Relaxed structures: Mo(110) on Mo2N(101) (anti-anatase structure)

The metal film is strained to fit the substrate, and the learned potential PET-MAD placed it. DFT then relaxed the substrate's upper half and the film's two nearest planes, with the rest of the film rigid.

The substrate's slab alone (36 Mo and 18 N atoms), relaxed in r2SCAN+rVV10:
54
Lattice="1.3285 -7.6785 0 6.7812 3.8392 0 0 0 29.5927" pbc="T T F"
N 1.841 -5.582 5.5
N 3.659 -1.743 5.5
N 5.476 2.097 5.5
Mo 2.749 -3.659 5.693
Mo 7.713 -3.659 5.693
Mo 4.566 0.18 5.693
N 1.065 -2.866 6.407
N 6.029 -2.866 6.407
N 2.883 0.973 6.407
Mo 5.165 -4.809 6.519
Mo 2.019 -0.969 6.519
Mo 6.982 -0.969 6.519
Mo 2.624 -5.95 7.386
Mo 4.441 -2.111 7.386
Mo 6.259 1.728 7.386
Mo 2.132 -3.372 8.244
Mo 7.096 -3.372 8.244
Mo 3.949 0.467 8.244
Mo 4.655 -4.564 9.161
N 0.487 -2.593 9.241
N 5.451 -2.593 9.241
Mo 1.509 -0.724 9.161
Mo 6.473 -0.724 9.161
N 2.305 1.246 9.241
Mo 1.974 -5.634 10.222
N 2.971 -3.756 10.17
N 7.935 -3.756 10.17
Mo 3.792 -1.795 10.222
N 4.788 0.083 10.17
Mo 5.609 2.044 10.222
Mo 6.254 -2.941 11.148
Mo 1.31 -2.94 11.161
Mo 3.11 0.878 11.181
Mo 4.021 -4.255 12.022
Mo 0.874 -0.435 11.969
Mo 5.825 -0.416 12.001
Mo 1.375 -5.317 12.924
N 7.276 -3.472 12.863
Mo 4.988 2.327 12.887
N 2.34 -3.486 12.959
Mo 3.191 -1.513 13.01
N 4.106 0.35 12.957
Mo 5.725 -2.734 13.939
Mo 0.702 -2.737 13.952
Mo 2.652 1.167 14.16
Mo 0.217 0.012 14.552
Mo 3.351 -3.839 14.734
Mo 5.16 -0.1 14.673
Mo 1.015 -5.295 15.417
Mo 2.339 -1.414 15.448
Mo 4.973 2.285 15.487
N 4.308 -5.235 15.684
N 5.909 -1.57 15.667
N 0.319 -1.581 15.781

The substrate's slab alone (36 Mo and 18 N atoms), relaxed in r2SCAN+rVV10:
54
Lattice="1.3285 -7.6785 0 6.7812 3.8392 0 0 0 29.5927" pbc="T T F"
N 1.841 -5.582 5.5
N 3.659 -1.743 5.5
N 5.476 2.097 5.5
Mo 2.749 -3.659 5.693
Mo 7.713 -3.659 5.693
Mo 4.566 0.18 5.693
N 1.065 -2.866 6.407
N 6.029 -2.866 6.407
N 2.883 0.973 6.407
Mo 5.165 -4.809 6.519
Mo 2.019 -0.969 6.519
Mo 6.982 -0.969 6.519
Mo 2.624 -5.95 7.386
Mo 4.441 -2.111 7.386
Mo 6.259 1.728 7.386
Mo 2.132 -3.372 8.244
Mo 7.096 -3.372 8.244
Mo 3.949 0.467 8.244
Mo 4.655 -4.564 9.161
N 0.487 -2.593 9.241
N 5.451 -2.593 9.241
Mo 1.509 -0.724 9.161
Mo 6.473 -0.724 9.161
N 2.305 1.246 9.241
Mo 1.974 -5.634 10.222
N 2.971 -3.756 10.17
N 7.935 -3.756 10.17
Mo 3.792 -1.795 10.222
N 4.788 0.083 10.17
Mo 5.609 2.044 10.222
Mo 1.302 -2.933 11.166
Mo 6.266 -2.933 11.166
Mo 3.12 0.906 11.166
Mo 4.026 -4.251 11.987
Mo 0.88 -0.412 11.987
Mo 5.844 -0.412 11.987
Mo 1.387 -5.355 12.933
N 2.317 -3.497 12.925
N 7.281 -3.497 12.925
Mo 3.205 -1.516 12.933
N 4.134 0.342 12.925
Mo 5.022 2.323 12.933
Mo 0.783 -2.755 14.033
Mo 5.747 -2.755 14.033
Mo 2.601 1.084 14.033
Mo 3.379 -3.886 14.634
Mo 0.233 -0.047 14.634
Mo 5.196 -0.047 14.634
Mo 0.984 -5.29 15.431
Mo 2.801 -1.45 15.431
Mo 4.619 2.389 15.431
N 4.036 -5.372 15.699
N 0.89 -1.533 15.699
N 5.854 -1.533 15.699

The strained film alone (32 Mo atoms), relaxed in r2SCAN+rVV10:
32
Lattice="1.3285 -7.6785 0 6.7812 3.8392 0 0 0 29.5927" pbc="T T F"
Mo 1.372 -7.567 17.922
Mo 2.735 -4.688 17.922
Mo 5.444 -4.208 17.922
Mo 1.389 -2.288 17.922
Mo 4.098 -1.808 17.922
Mo 6.807 -1.328 17.922
Mo 2.752 0.591 17.922
Mo 5.461 1.071 17.922
Mo 2.059 -6.131 20.027
Mo 4.768 -5.651 20.027
Mo 0.713 -3.731 20.027
Mo 3.422 -3.251 20.027
Mo 6.131 -2.771 20.027
Mo 2.076 -0.852 20.027
Mo 4.785 -0.372 20.027
Mo 6.148 2.507 20.027
Mo 1.375 -7.571 22.261
Mo 2.738 -4.692 22.261
Mo 5.447 -4.212 22.261
Mo 1.392 -2.292 22.261
Mo 4.101 -1.813 22.261
Mo 6.81 -1.333 22.261
Mo 2.755 0.587 22.261
Mo 5.464 1.067 22.261
Mo 2.056 -6.132 24.484
Mo 4.765 -5.652 24.484
Mo 0.71 -3.732 24.484
Mo 3.419 -3.252 24.484
Mo 6.128 -2.772 24.484
Mo 2.074 -0.853 24.484
Mo 4.782 -0.373 24.484
Mo 6.146 2.507 24.484
